Relaxed surfaces of Ba4B11O20F (Cmc21)

Miller indices refer to the conventional cell with roughly a = 18.8 Å, b = 10.7 Å, c = 8.6 Å. A slab's termination, or an adsorbate's site, needn't be the most stable one. Unless it was free, the lattice is the bulk crystal's, which may come from another functional.

A (100) slab (44 B, 16 Ba, 4 F and 80 O atoms), relaxed in r2SCAN with the first 76 atoms held:
144
Lattice="8.6482 0 0 0 10.7273 0 0 0 33.8425" pbc="T T F"
B 7.7 2.644 12.226
B 3.376 8.084 12.226
O 8.568 3.825 12.33
O 4.244 6.903 12.33
O 4.107 0.131 12.709
O 8.431 10.597 12.709
O 7.604 2.007 13.508
O 3.28 8.72 13.508
B 8.497 0.893 13.786
O 1.259 1.405 13.829
O 5.583 9.322 13.829
B 4.173 9.834 13.786
O 8.123 0.256 15.015
B 1.853 1.846 15.015
Ba 5.403 1.842 15.015
O 2.831 2.766 15.015
F 6.036 4.411 15.015
Ba 8.593 4.457 15.015
F 1.712 6.316 15.015
Ba 4.269 6.271 15.015
O 7.155 7.961 15.015
Ba 1.079 8.885 15.015
B 6.177 8.881 15.015
O 3.799 10.471 15.015
B 8.497 0.893 16.244
O 1.259 1.405 16.201
O 5.583 9.322 16.201
B 4.173 9.834 16.244
O 7.604 2.007 16.522
O 3.28 8.72 16.522
O 4.107 0.131 17.32
O 8.431 10.597 17.32
O 8.568 3.825 17.7
O 4.244 6.903 17.7
B 7.7 2.644 17.804
B 3.376 8.084 17.804
O 4.539 4.512 17.906
O 0.215 6.216 17.906
B 5.875 4.298 18.081
O 6.743 5.349 18.128
O 2.419 5.378 18.128
B 1.551 6.429 18.081
O 6.327 3.02 18.243
O 2.003 7.708 18.243
Ba 2.507 2.661 18.27
Ba 6.832 8.066 18.27
B 8.167 5.021 18.403
B 3.843 5.706 18.403
B 8.339 0.352 18.595
B 4.014 10.375 18.595
O 8.252 1.707 18.839
O 3.928 9.02 18.839
O 4.018 0.568 19.602
O 8.342 10.16 19.602
O 8.342 4.796 19.849
O 4.018 5.931 19.849
O 3.928 3.657 20.611
O 8.252 7.071 20.611
B 4.014 5.011 20.856
B 8.339 5.716 20.856
B 3.843 0.343 21.048
B 8.167 10.385 21.048
O 2.003 2.344 21.208
Ba 6.832 2.702 21.18
Ba 2.507 8.025 21.18
O 6.327 8.383 21.208
O 2.419 0.015 21.322
O 6.743 10.713 21.322
B 1.551 1.065 21.369
B 5.875 9.662 21.369
O 0.215 0.852 21.544
O 4.539 9.875 21.544
B 3.376 2.72 21.646
B 7.7 8.007 21.646
O 4.244 1.539 21.75
O 8.568 9.188 21.75
O 7.315 5.092 8.069
O 2.991 5.635 8.069
O 4.361 1.569 8.332
O 0.037 9.159 8.332
O 0.334 0.888 8.529
O 4.658 9.84 8.529
O 2.531 0.019 8.623
B 1.669 1.061 8.631
B 5.993 9.666 8.631
O 6.855 10.708 8.623
B 3.531 2.593 8.697
B 7.855 8.135 8.697
O 2.163 2.358 8.836
O 6.487 8.37 8.836
B 3.935 0.298 8.947
Ba 6.877 2.772 8.893
Ba 2.553 7.955 8.893
B 8.259 10.429 8.947
O 4.079 3.755 9.143
B 3.647 5.133 9.071
B 7.971 5.594 9.071
O 8.403 6.972 9.143
O 8.361 4.817 10.178
O 4.037 5.91 10.178
O 4.041 0.554 10.417
O 8.365 10.173 10.417
O 8.27 1.711 11.198
O 3.946 9.016 11.198
B 8.351 0.355 11.432
B 4.027 10.373 11.432
B 8.177 5.022 11.592
B 3.853 5.705 11.592
Ba 2.473 2.69 11.844
O 6.33 3.015 11.785
O 2.006 7.713 11.785
Ba 6.797 8.037 11.844
B 5.875 4.296 11.936
O 6.743 5.348 11.898
O 2.419 5.38 11.898
B 1.551 6.431 11.936
O 4.537 4.499 12.116
O 0.213 6.229 12.116
O 8.403 5.248 22.163
O 4.079 5.48 22.163
O 3.279 3.339 22.923
O 7.603 7.388 22.923
O 5.628 3.982 23.16
B 4.208 4.416 23.203
B 8.532 6.311 23.203
O 1.304 6.745 23.16
O 7.191 2.369 23.944
O 2.866 8.358 23.944
B 6.079 3.082 24.135
B 1.755 7.645 24.135
Ba 0.961 3.58 24.325
Ba 5.285 7.147 24.325
Ba 3.727 0.617 24.35
F 1.285 0.996 24.416
F 5.609 9.731 24.416
Ba 8.051 10.11 24.35
O 3.906 4.825 24.591
O 8.23 5.902 24.591
O 5.214 2.886 25.219
O 0.89 7.841 25.219
B 3.976 3.592 25.326
B 8.3 7.135 25.326
O 2.947 3.006 25.881
O 7.272 7.721 25.881

A (100) slab (44 B, 16 Ba, 4 F and 80 O atoms), relaxed in r2SCAN with the first 84 atoms held:
144
Lattice="8.6482 0 0 0 10.7273 0 0 0 34.3941" pbc="T T F"
Ba 4.269 0.907 12.487
F 1.712 0.953 12.487
O 7.155 2.597 12.487
Ba 1.079 3.522 12.487
B 6.177 3.517 12.487
O 3.799 5.108 12.487
O 8.123 5.62 12.487
B 1.853 7.21 12.487
Ba 5.403 7.206 12.487
O 2.831 8.13 12.487
F 6.036 9.775 12.487
Ba 8.593 9.82 12.487
O 5.583 3.959 13.673
B 4.173 4.47 13.716
B 8.497 6.257 13.716
O 1.259 6.769 13.673
O 3.28 3.357 13.994
O 7.604 7.371 13.994
O 8.431 5.233 14.792
O 4.107 5.494 14.792
O 4.244 1.539 15.172
O 8.568 9.188 15.172
B 3.376 2.72 15.276
B 7.7 8.007 15.276
O 0.215 0.852 15.378
O 4.539 9.875 15.378
O 2.419 0.015 15.6
B 1.551 1.065 15.553
B 5.875 9.662 15.553
O 6.743 10.713 15.6
O 2.003 2.344 15.715
Ba 6.832 2.702 15.742
Ba 2.507 8.025 15.742
O 6.327 8.383 15.715
B 3.843 0.343 15.874
B 8.167 10.385 15.874
B 4.014 5.011 16.067
B 8.339 5.716 16.067
O 3.928 3.657 16.311
O 8.252 7.071 16.311
O 8.342 4.796 17.074
O 4.018 5.931 17.074
O 4.018 0.568 17.32
O 8.342 10.16 17.32
O 8.252 1.707 18.083
O 3.928 9.02 18.083
B 8.339 0.352 18.328
B 4.014 10.375 18.328
B 8.167 5.021 18.52
B 3.843 5.706 18.52
Ba 2.507 2.661 18.652
O 6.327 3.02 18.68
O 2.003 7.708 18.68
Ba 6.832 8.066 18.652
B 5.875 4.298 18.841
O 6.743 5.349 18.794
O 2.419 5.378 18.794
B 1.551 6.429 18.841
O 4.539 4.512 19.016
O 0.215 6.216 19.016
B 7.7 2.644 19.118
B 3.376 8.084 19.118
O 8.568 3.825 19.222
O 4.244 6.903 19.222
O 4.107 0.131 19.602
O 8.431 10.597 19.602
O 7.604 2.007 20.4
O 3.28 8.72 20.4
B 8.497 0.893 20.678
O 1.259 1.405 20.721
O 5.583 9.322 20.721
B 4.173 9.834 20.678
O 8.123 0.256 21.907
B 1.853 1.846 21.907
Ba 5.403 1.842 21.907
O 2.831 2.766 21.907
F 6.036 4.411 21.907
Ba 8.593 4.457 21.907
F 1.712 6.316 21.907
Ba 4.269 6.271 21.907
O 7.155 7.961 21.907
Ba 1.079 8.885 21.907
B 6.177 8.881 21.907
O 3.799 10.471 21.907
O 7.603 5.027 7.915
O 3.278 5.701 7.915
O 3.851 3.483 8.722
O 8.175 7.244 8.722
O 2.25 0.062 8.806
O 6.574 10.665 8.806
B 3.687 4.888 8.857
B 8.011 5.84 8.857
O 0.022 0.932 8.967
Ba 6.677 3.137 9.047
Ba 2.353 7.59 9.047
O 4.346 9.796 8.967
B 3.591 0.211 9.129
B 1.396 1.127 9.087
B 5.72 9.6 9.087
B 7.915 10.516 9.129
O 1.836 2.315 9.489
O 6.16 8.412 9.489
O 4.073 1.325 9.708
B 3.273 2.654 9.732
B 7.597 8.073 9.732
O 8.397 9.402 9.708
O 3.993 5.376 10.152
O 8.317 5.351 10.152
O 3.353 3.205 11.058
O 7.677 7.522 11.058
B 4.164 4.437 11.248
B 8.488 6.291 11.248
O 5.598 3.984 11.307
O 1.274 6.743 11.307
B 8.488 0.927 23.146
O 1.274 1.38 23.087
O 5.598 9.348 23.087
B 4.164 9.8 23.146
O 7.677 2.159 23.336
O 3.353 8.569 23.336
O 3.993 0.013 24.242
O 8.317 10.715 24.242
B 7.597 2.71 24.662
O 8.397 4.039 24.686
O 4.073 6.689 24.686
B 3.273 8.018 24.662
O 6.16 3.048 24.905
O 1.836 7.679 24.905
Ba 2.353 2.226 25.347
B 5.72 4.237 25.307
B 7.915 5.153 25.265
B 3.591 5.575 25.265
B 1.396 6.491 25.307
Ba 6.677 8.501 25.347
O 4.346 4.432 25.427
O 0.022 6.295 25.427
B 8.011 0.476 25.537
B 3.687 10.251 25.537
O 6.574 5.302 25.588
O 2.25 5.426 25.588
O 8.175 1.88 25.672
O 3.851 8.847 25.672
O 3.278 0.337 26.479
O 7.603 10.39 26.479

A (110) slab (44 B, 16 Ba, 4 F and 80 O atoms), relaxed in r2SCAN with the first 74 atoms held:
144
Lattice="8.6482 0 0 0 10.8404 0 0 0 34.1078" pbc="T T F"
O 4.244 3.095 12.402
O 8.568 7.745 12.384
O 2.003 3.965 12.833
B 5.875 7.649 12.984
Ba 6.832 4.166 13.131
O 4.539 7.906 13.083
Ba 4.269 0.449 13.181
F 1.712 0.471 13.221
B 3.376 3.77 13.376
O 3.928 5.133 13.678
B 8.167 7.727 13.771
O 2.419 8.142 13.946
O 6.743 8.128 13.92
O 8.342 6.359 14.291
B 3.843 8.066 14.367
O 7.155 1.285 14.65
O 3.28 2.971 14.564
O 0.215 8.749 14.564
B 1.551 8.703 14.836
B 4.014 5.59 14.976
O 4.244 9.268 15.059
O 5.583 2.989 15.246
O 4.018 6.921 15.278
B 6.177 1.74 15.45
Ba 1.079 1.743 15.453
B 8.339 5.939 15.589
B 4.173 3.28 15.67
O 8.431 4.593 15.8
O 4.107 4.722 16.027
O 2.003 9.195 16.027
O 3.28 0.351 16.056
B 3.376 9.762 16.137
O 5.583 0.928 16.42
Ba 6.832 9.349 16.352
O 8.252 6.822 16.645
O 3.799 2.527 16.831
B 4.173 1.144 16.886
B 8.497 4.164 17.222
O 8.123 2.781 17.276
O 3.928 9.326 17.463
O 1.259 4.38 17.688
Ba 2.507 6.799 17.756
B 7.7 6.386 17.971
O 8.431 0.586 18.081
O 7.604 4.957 18.052
O 6.327 6.953 18.081
O 4.107 0.715 18.308
B 8.497 2.028 18.438
B 4.014 10.209 18.519
B 1.853 3.567 18.658
Ba 5.403 3.565 18.655
O 8.342 9.227 18.83
O 1.259 2.318 18.862
O 8.568 6.88 19.049
B 8.339 10.558 19.131
B 5.875 7.445 19.272
O 7.604 2.337 19.544
O 2.831 4.023 19.458
O 4.539 7.399 19.544
B 8.167 8.082 19.741
O 4.018 9.789 19.817
O 2.419 8.02 20.187
O 6.743 8.006 20.162
B 3.843 8.421 20.337
O 8.252 0.175 20.43
B 7.7 1.538 20.731
F 6.036 4.836 20.887
Ba 8.593 4.859 20.927
Ba 2.507 1.142 20.977
O 0.215 8.242 21.025
B 1.551 8.499 21.124
O 6.327 1.343 21.275
O 8.568 2.213 21.706
O 4.244 8.403 21.724
O 7.87 0.064 7.89
O 8.233 8.582 8.039
B 0.047 9.832 8.22
Ba 2.273 2.509 8.298
O 3.568 4.44 8.263
B 7.567 1.092 8.75
O 8.475 6.235 8.73
O 6.261 1.492 8.79
O 1.244 10.131 8.851
B 8.605 7.624 9.106
B 3.928 5.217 9.299
O 4.111 6.56 9.346
Ba 5.301 8.643 9.422
O 8.613 3.984 9.478
O 8.496 1.626 9.606
O 1.334 7.875 9.569
B 1.925 9.109 9.602
B 8.407 5.331 9.735
B 5.836 2.276 9.864
O 4.52 2.28 10.119
O 7.686 7.957 10.221
B 8.179 2.9 10.344
O 2.959 9.411 10.372
O 6.746 2.931 10.643
O 4.017 4.618 10.615
O 2.412 2.79 10.848
B 3.855 3.256 11.001
O 8.217 5.737 11.052
B 7.716 7.097 11.382
F 6.067 10.407 11.471
Ba 2.565 6.65 11.636
O 0.195 2.909 11.667
B 1.538 3.217 11.791
Ba 8.574 10.374 11.793
O 6.327 6.943 11.907
O 2.003 9.206 22.2
B 5.862 2.09 22.317
Ba 4.25 5.774 22.315
O 4.519 2.399 22.441
Ba 6.889 9.499 22.472
F 1.743 5.741 22.637
B 3.392 9.051 22.726
B 8.179 2.052 23.107
O 3.893 10.412 23.056
O 6.736 2.518 23.26
O 8.341 0.69 23.493
O 2.422 2.376 23.465
O 7.283 6.737 23.736
B 3.855 2.408 23.764
O 3.362 8.191 23.887
O 0.196 3.028 23.989
B 1.511 3.032 24.244
B 4.083 10.817 24.373
O 4.172 3.682 24.502
B 6.249 7.039 24.506
O 5.658 8.273 24.539
O 4.289 1.323 24.629
Ba 0.977 7.505 24.685
B 8.252 0.091 24.809
O 8.435 9.588 24.761
B 4.281 8.524 25.002
O 1.937 3.816 25.318
O 5.568 6.017 25.257
B 3.243 4.215 25.358
O 4.151 9.913 25.378
O 7.892 0.868 25.845
Ba 6.598 2.799 25.81
B 4.371 6.316 25.888
O 3.909 7.566 26.069
O 3.546 5.243 26.218

A (001) slab (44 B, 16 Ba, 4 F and 80 O atoms), relaxed in r2SCAN with the first 72 atoms held:
144
Lattice="10.7273 0 0 5.3637 9.4205 0 0 0 32.6476" pbc="T T F"
O 7.371 1.507 12.224
O 12.734 7.913 12.224
B 8.007 2.789 12.32
B 13.371 6.631 12.32
O 5.62 0 12.743
B 10.385 3.388 12.787
B 5.021 6.033 12.787
O 7.071 3.824 12.872
O 12.434 5.596 12.872
B 5.716 3.58 12.958
O 4.796 4.587 12.962
O 10.16 4.834 12.962
B 11.08 5.841 12.958
B 6.257 1.229 13.117
O 5.233 2.306 13.051
O 10.597 7.115 13.051
B 11.621 8.192 13.117
Ba 9.82 0 13.213
O 9.188 2.685 13.188
O 14.552 6.735 13.188
O 11.579 2.891 13.483
O 6.216 6.529 13.483
Ba 3.522 0 14.347
O 6.769 1.186 14.527
O 12.132 8.234 14.527
B 11.793 3.066 14.819
B 6.429 6.354 14.819
F 0.953 0 14.98
B 7.21 0 15.121
O 2.344 3.228 15.271
O 7.708 6.193 15.271
O 10.742 3.113 15.687
O 5.378 6.308 15.687
Ba 8.025 3.255 15.776
Ba 13.389 6.166 15.776
O 8.13 0 16.099
O 3.357 1.507 16.548
O 8.72 7.913 16.548
B 2.72 2.789 16.644
B 8.084 6.631 16.644
O 5.108 0 17.067
B 11.07 3.388 17.111
B 5.706 6.033 17.111
O 3.657 3.824 17.196
O 9.02 5.596 17.196
B 5.011 3.58 17.283
O 5.931 4.587 17.286
O 11.295 4.834 17.286
B 10.375 5.841 17.283
B 4.47 1.229 17.441
O 5.494 2.306 17.375
O 10.858 7.115 17.375
B 9.834 8.192 17.441
Ba 0.907 0 17.537
O 1.539 2.685 17.512
O 6.903 6.735 17.512
O 9.875 2.891 17.807
O 4.512 6.529 17.807
Ba 7.206 0 18.671
O 3.959 1.186 18.851
O 9.322 8.234 18.851
B 9.662 3.066 19.143
B 4.298 6.354 19.143
F 9.775 0 19.304
B 3.517 0 19.445
O 8.383 3.228 19.595
O 13.747 6.193 19.595
O 10.713 3.113 20.011
O 5.349 6.308 20.011
Ba 2.702 3.255 20.1
Ba 8.066 6.166 20.1
O 2.597 0 20.424
O 11.696 2.794 7.66
O 6.333 6.627 7.66
B 2.336 2.682 7.825
B 7.7 6.739 7.825
O 2.824 1.426 7.886
O 8.188 7.995 7.886
O 3.151 3.773 8.027
O 8.515 5.648 8.027
O 5.416 4.504 8.19
O 10.779 4.916 8.19
B 10.772 3.575 8.324
B 5.409 5.846 8.324
B 4.48 3.52 8.374
B 9.844 5.9 8.374
Ba 0.488 0 8.567
O 4.626 0 8.671
B 3.911 1.205 8.892
O 4.851 2.337 8.894
O 10.215 7.083 8.894
B 9.274 8.215 8.892
O 9.895 2.902 9.132
O 4.532 6.518 9.132
Ba 6.939 0 10.092
O 3.205 1.187 10.209
O 8.569 8.233 10.209
F 9.569 0 10.453
B 9.648 3.092 10.489
B 4.284 6.328 10.489
B 2.863 0 10.872
O 8.38 3.239 10.938
O 13.743 6.181 10.938
O 10.716 3.135 11.334
O 5.352 6.286 11.334
Ba 2.781 3.211 11.878
Ba 8.145 6.21 11.878
O 2.201 0 12.02
O 7.334 1.5 20.838
O 12.698 7.92 20.838
B 7.98 2.763 20.977
B 13.343 6.657 20.977
O 5.507 0 21.091
O 5.159 2.373 21.369
O 10.522 7.048 21.369
B 10.401 3.314 21.454
B 5.706 3.61 21.533
O 7.065 3.832 21.493
O 12.429 5.589 21.493
B 11.07 5.81 21.533
B 5.037 6.106 21.454
B 6.097 1.24 21.586
O 4.81 4.646 21.648
O 10.173 4.775 21.648
B 11.461 8.181 21.586
O 9.16 2.663 21.826
O 14.524 6.757 21.826
Ba 9.988 0 22.109
O 11.518 2.726 22.124
O 6.154 6.695 22.124
Ba 3.437 0 23
O 6.353 1.177 23.039
O 11.716 8.244 23.039
B 12.172 3.165 23.312
B 6.809 6.255 23.312
B 7.015 0 23.43
O 2.763 2.824 23.377
O 8.127 6.596 23.377
F 1.113 0 23.686
O 8.202 0 24.01
Ba 8.832 4.235 24.022
Ba 3.469 5.185 24.022
O 11.547 3.998 24.174
O 6.184 5.423 24.174
